Relaxed structures from a DFT study of the reaction NH2* + H* → NH3(g) (recombinative desorption) at two neighbouring top atoms (Ga-NH2 and Ga-H) on otherwise H-covered GaN(0001), with one In atom in the nearest like top site that isn't bonded to the site

They can include metastable forms and reference structures, such as a clean host or a free molecule. Learned potentials proposed many of the starting structures, and made any amorphous part.

A slab (B3F9Ga47H19InN49), relaxed in r2SCAN+rVV10 with the first 45 atoms held:
128
Lattice="11.0051 0 0 -5.5026 9.5307 0 0 0 25" pbc="T T F"
F 3.091 1.156 6
F 8.459 2.099 6
F -0.544 3.099 6
F -2.412 4.332 6
F 2.956 5.276 6
F 4.958 6.276 6
F 3.091 7.509 6
F -2.546 8.453 6
F -0.544 9.453 6
B 3.668 0 6.457
B -1.834 3.177 6.457
B 3.668 6.354 6.457
H 9.171 0 6.987
H 0.917 1.588 6.987
H 6.42 1.588 6.987
H 3.668 3.177 6.987
H 0.917 4.765 6.987
H 6.42 4.765 6.987
H -1.834 6.354 6.987
H -4.585 7.942 6.987
H 0.917 7.942 6.987
N 3.668 0 7.997
N 9.171 0 7.997
N 0.917 1.588 7.997
N 6.42 1.588 7.997
N -1.834 3.177 7.997
N 3.668 3.177 7.997
N 0.917 4.765 7.997
N 6.42 4.765 7.997
N -1.834 6.354 7.997
N 3.668 6.354 7.997
N -4.585 7.942 7.997
N 0.917 7.942 7.997
Ga 1.834 0 8.635
Ga 7.337 0 8.635
Ga -0.917 1.588 8.635
Ga 4.586 1.588 8.635
Ga 1.834 3.177 8.635
Ga 7.337 3.177 8.635
Ga -0.917 4.765 8.635
Ga 4.585 4.765 8.635
Ga -3.668 6.354 8.635
Ga 1.834 6.354 8.635
Ga -0.917 7.942 8.635
Ga 4.585 7.942 8.635
N 1.83 0 10.578
N 7.335 0 10.567
N 4.589 1.592 10.582
N 10.089 1.584 10.579
N 1.835 3.176 10.565
N 7.332 3.176 10.581
N -0.915 4.77 10.579
N 4.588 4.761 10.58
N -3.668 6.353 10.565
N 1.83 6.355 10.579
N -0.914 7.94 10.579
N 4.587 7.946 10.579
Ga 3.668 0 11.225
Ga 0.917 1.589 11.223
Ga 6.422 1.587 11.235
Ga -1.835 3.178 11.224
Ga 3.668 3.176 11.227
Ga 0.919 4.764 11.221
Ga 6.421 4.766 11.226
Ga -1.835 6.356 11.224
Ga 3.668 6.353 11.222
Ga -4.585 7.941 11.223
Ga 0.917 7.944 11.229
Ga 3.666 9.53 11.225
N 3.665 0 13.186
N 0.918 1.593 13.158
N 6.429 1.582 13.176
N -1.833 3.18 13.186
N 3.66 3.175 13.164
N 0.922 4.759 13.155
N 6.424 4.773 13.162
N -1.841 6.359 13.16
N 3.668 6.353 13.187
N -4.582 7.938 13.157
N 0.918 7.946 13.166
N 3.662 9.527 13.161
Ga 1.804 0.001 13.805
Ga 4.601 1.607 13.812
Ga 10.098 1.564 13.797
Ga 1.827 3.175 13.849
Ga 7.312 3.181 13.817
Ga 4.599 4.74 13.8
Ga -0.901 4.796 13.795
Ga 1.807 6.351 13.801
Ga -0.907 7.925 13.81
Ga 4.601 7.963 13.803
Ga -3.667 6.358 13.851
Ga 1.837 9.525 13.867
N 4.527 1.613 15.749
N 1.786 0.001 15.765
N 10.09 1.567 15.752
N 1.8 3.176 15.762
N 7.355 3.258 15.766
N 4.601 4.738 15.764
N -0.891 4.809 15.752
N 1.816 6.33 15.762
N -3.663 6.377 15.76
N -0.912 7.933 15.771
N 4.614 7.944 15.761
N 1.88 9.445 15.768
Ga -1.805 3.198 16.028
Ga 3.67 6.347 16.044
Ga 3.637 0.003 16.063
Ga 0.912 1.605 16.521
Ga 3.605 3.181 16.478
Ga 0.921 4.745 16.518
Ga 6.439 4.823 16.51
Ga -1.857 6.361 16.516
Ga -4.572 7.925 16.526
Ga 0.932 7.925 16.514
Ga 3.673 9.507 16.511
In 6.434 1.566 16.782
H 9.203 0 18.061
H 0.841 1.591 18.066
H 0.887 4.769 18.067
H 6.394 4.777 18.062
H -1.831 6.341 18.064
H -4.588 7.947 18.074
H 0.903 7.914 18.065
N 3.592 2.938 18.315
H 6.501 1.635 18.485
H 2.738 3.2 18.791
H 4.378 3.273 18.856

A slab (B3F9Ga47H16InN48), relaxed in r2SCAN+rVV10 with the first 45 atoms held:
124
Lattice="11.0051 0 0 -5.5026 9.5307 0 0 0 25" pbc="T T F"
F 3.091 1.156 6
F 8.459 2.099 6
F -0.544 3.099 6
F -2.412 4.332 6
F 2.956 5.276 6
F 4.958 6.276 6
F 3.091 7.509 6
F -2.546 8.453 6
F -0.544 9.453 6
B 3.668 0 6.457
B -1.834 3.177 6.457
B 3.668 6.354 6.457
H 9.171 0 6.987
H 0.917 1.588 6.987
H 6.42 1.588 6.987
H 3.668 3.177 6.987
H 0.917 4.765 6.987
H 6.42 4.765 6.987
H -1.834 6.354 6.987
H -4.585 7.942 6.987
H 0.917 7.942 6.987
N 3.668 0 7.997
N 9.171 0 7.997
N 0.917 1.588 7.997
N 6.42 1.588 7.997
N -1.834 3.177 7.997
N 3.668 3.177 7.997
N 0.917 4.765 7.997
N 6.42 4.765 7.997
N -1.834 6.354 7.997
N 3.668 6.354 7.997
N -4.585 7.942 7.997
N 0.917 7.942 7.997
Ga 1.834 0 8.635
Ga 7.337 0 8.635
Ga -0.917 1.588 8.635
Ga 4.586 1.588 8.635
Ga 1.834 3.177 8.635
Ga 7.337 3.177 8.635
Ga -0.917 4.765 8.635
Ga 4.585 4.765 8.635
Ga -3.668 6.354 8.635
Ga 1.834 6.354 8.635
Ga -0.917 7.942 8.635
Ga 4.585 7.942 8.635
N 7.336 0.003 10.568
N 4.591 1.592 10.586
N 10.088 1.585 10.576
N 1.835 3.177 10.568
N 7.335 3.175 10.583
N -0.92 4.769 10.576
N 4.589 4.76 10.586
N -3.667 6.351 10.564
N 1.83 6.359 10.577
N -0.914 7.938 10.578
N 4.586 7.948 10.577
N -3.673 9.529 10.575
Ga 9.17 0.003 11.232
Ga 0.912 1.584 11.222
Ga 6.427 1.588 11.238
Ga -1.831 3.175 11.234
Ga 3.667 3.174 11.23
Ga 0.911 4.77 11.211
Ga 6.428 4.764 11.228
Ga -1.835 6.355 11.228
Ga 3.667 6.358 11.217
Ga 0.916 7.948 11.23
Ga 6.419 7.939 11.221
Ga -1.837 9.527 11.221
N 0.911 1.586 13.15
N 0.906 4.774 13.139
N 6.421 7.932 13.148
N 9.168 0 13.164
N 6.436 1.584 13.186
N -1.827 3.176 13.195
N 3.661 3.171 13.187
N 6.434 4.768 13.169
N -1.842 6.36 13.163
N 3.666 6.355 13.186
N 0.918 7.953 13.165
N -1.839 9.526 13.181
Ga -0.898 1.558 13.85
Ga 4.609 1.577 13.783
Ga 1.781 3.179 13.814
Ga 7.329 3.18 13.84
Ga -0.91 4.795 13.808
Ga 4.612 4.761 13.767
Ga 1.8 6.354 13.798
Ga -0.906 7.924 13.816
Ga 4.606 7.97 13.801
Ga -3.709 9.529 13.823
Ga -3.665 6.365 13.856
Ga 1.847 9.524 13.876
N 1.775 3.22 15.733
N 4.528 1.585 15.778
N 10.106 1.555 15.794
N 7.373 3.258 15.791
N -0.888 4.811 15.764
N 4.608 4.751 15.785
N 1.813 6.348 15.751
N -3.661 6.364 15.763
N -0.901 7.932 15.775
N 4.615 7.941 15.754
N -3.725 9.502 15.752
N 1.882 9.452 15.777
Ga 3.657 6.37 16.036
Ga -1.768 3.179 16.07
Ga 3.584 3.174 16.083
Ga -1.904 9.499 16.081
Ga 0.921 4.767 16.531
Ga 6.471 4.822 16.535
Ga -1.854 6.36 16.521
Ga -4.57 7.926 16.527
Ga 0.934 7.933 16.522
Ga 3.693 9.514 16.524
In 6.47 1.566 16.796
Ga 0.975 1.593 16.886
H 0.952 4.849 18.074
H 6.367 4.772 18.081
H -1.837 6.352 18.069
H 0.906 7.918 18.072
H 6.389 7.875 18.072
H 3.648 9.464 18.074
H 6.304 1.649 18.494
